Relaxed surfaces of BaMgBi2 (I4/mmm)

Miller indices refer to the conventional cell with roughly a = 4.7 Å, c = 23.4 Å. A slab's termination, or an adsorbate's site, needn't be the most stable one. Unless it was free, the lattice is the bulk crystal's, which may come from another functional.

A (105) slab (16 Ba, 32 Bi and 16 Mg atoms), relaxed in r2SCAN+rVV10 with the first 30 atoms held:
64
Lattice="9.3374 0 0 -2.3343 17.0746 0 0 0 29.4304" pbc="T T F"
Mg 2.334 4.548 12.16
Mg 7.003 4.548 12.16
Bi 2.334 1.627 12.622
Bi 7.003 1.627 12.622
Ba 2.334 8.651 12.804
Ba 7.003 8.651 12.804
Bi 2.334 12.288 13.011
Bi 7.003 12.288 13.011
Ba 2.334 15.924 13.219
Ba 7.003 15.924 13.219
Bi 0 5.874 13.401
Bi 4.669 5.874 13.401
Mg 0 2.952 13.863
Mg 4.669 2.952 13.863
Bi 0 10.692 14.715
Bi 4.669 10.692 14.715
Mg 2.334 1.357 15.567
Mg 7.003 1.357 15.567
Bi 0 15.51 16.029
Bi 4.669 15.51 16.029
Ba 2.334 5.46 16.212
Ba 7.003 5.46 16.212
Bi 2.334 9.096 16.419
Bi 7.003 9.096 16.419
Ba 2.334 12.732 16.626
Ba 7.003 12.732 16.626
Bi 0 2.682 16.809
Bi 4.669 2.682 16.809
Mg 2.334 16.836 17.271
Mg 7.003 16.836 17.271
Bi 4.669 16.849 8.256
Mg 2.336 7.653 8.873
Mg 7.001 7.679 8.9
Bi 2.335 4.779 9.185
Bi 7.002 4.814 9.189
Bi 2.294 15.439 9.482
Bi 7.045 15.435 9.479
Ba 2.324 11.818 9.55
Ba 7.014 11.812 9.553
Bi 0.009 9.051 9.772
Bi 4.659 9.061 9.772
Ba -0.066 2.094 9.852
Ba 4.735 2.095 9.853
Mg 0.002 6.094 10.408
Mg 4.666 6.097 10.413
Bi 4.67 14.007 11.143
Bi -0.001 13.825 11.457
Bi 4.67 7.559 17.974
Bi -0.001 7.376 18.287
Mg 0.002 15.286 19.018
Mg 4.666 15.289 19.022
Ba 2.268 2.214 19.577
Ba 7.069 2.215 19.578
Bi 0.009 12.323 19.658
Bi 4.659 12.333 19.658
Bi 2.375 5.944 19.949
Ba 2.345 9.565 19.88
Ba 6.992 9.572 19.878
Bi 6.961 5.949 19.951
Bi 2.333 16.605 20.246
Bi 7.004 16.569 20.241
Mg 7.005 13.705 20.531
Mg 2.333 13.73 20.557
Bi 0 4.534 21.174

A (105) slab (8 Ba, 16 Bi and 8 Mg atoms), relaxed in r2SCAN+rVV10 with the first 14 atoms held:
32
Lattice="4.6687 0 0 -2.3343 17.0746 0 0 0 28.5785" pbc="T T F"
Bi 0 15.51 11.77
Ba 2.334 5.46 11.952
Bi 2.334 9.096 12.16
Ba 2.334 12.732 12.367
Bi 0 2.682 12.549
Mg 2.334 16.836 13.011
Bi 0 7.5 13.863
Mg 0 15.24 14.715
Bi 0 12.318 15.177
Ba 2.334 2.269 15.36
Bi 2.334 5.905 15.567
Ba 2.334 9.541 15.774
Bi 2.334 16.566 15.957
Mg 2.334 13.644 16.419
Mg 2.334 4.468 8.01
Bi 2.334 1.574 8.313
Bi 2.334 12.277 8.632
Ba 2.334 8.676 8.686
Bi 0 5.854 8.889
Ba 2.334 15.994 9.119
Mg 0 2.906 9.55
Bi 0 10.963 10.23
Mg 2.334 1.396 11.283
Bi 0 4.482 17.104
Mg 0 12.059 18.169
Bi 2.334 2.511 18.847
Bi 0 9.065 18.771
Ba 0 16.102 18.879
Ba 2.334 6.31 19.074
Bi 2.334 13.329 19.381
Mg 2.334 10.465 19.668
Bi 0 1.646 20.605

A (118) slab (10 Ba, 20 Bi and 10 Mg atoms), relaxed in r2SCAN+rVV10 with the first 10 atoms held:
40
Lattice="6.6025 0 0 3.3013 18.1573 0 0 0 26.6637" pbc="T T F"
Ba 3.301 0.869 11.966
Ba 6.603 10.387 12.432
Bi 6.603 1.98 13.144
Mg 1.651 4.428 13.332
Mg 4.952 4.428 13.332
Bi 4.952 13.506 13.332
Bi 8.253 13.506 13.332
Bi 6.603 6.875 13.52
Ba 3.301 16.625 14.232
Ba 3.301 7.986 14.698
Ba 6.603 15.189 8.002
Bi 6.603 6.867 8.534
Bi 1.55 -0.001 8.825
Bi 5.053 -0.001 8.825
Bi 6.603 11.735 8.824
Mg 5.099 9.307 8.92
Mg 8.106 9.307 8.92
Ba 6.603 3.257 9.743
Ba 3.301 12.686 10.238
Bi 3.301 4.363 10.855
Mg 1.642 6.792 10.971
Mg 4.961 6.792 10.971
Bi 4.985 15.913 11.02
Bi 8.22 15.913 11.02
Bi 3.301 9.266 11.225
Bi 6.603 17.746 15.438
Bi 4.919 11.1 15.643
Bi 8.286 11.1 15.643
Mg 1.642 2.063 15.693
Mg 4.961 2.063 15.693
Bi 3.301 4.492 15.808
Ba 6.603 14.326 16.425
Ba 6.603 5.598 16.92
Mg 4.805 17.705 17.744
Mg 8.401 17.705 17.744
Bi 5.053 8.857 17.838
Bi 8.153 8.857 17.838
Bi 3.301 15.278 17.84
Bi 6.603 1.988 18.129
Ba 3.301 11.824 18.662
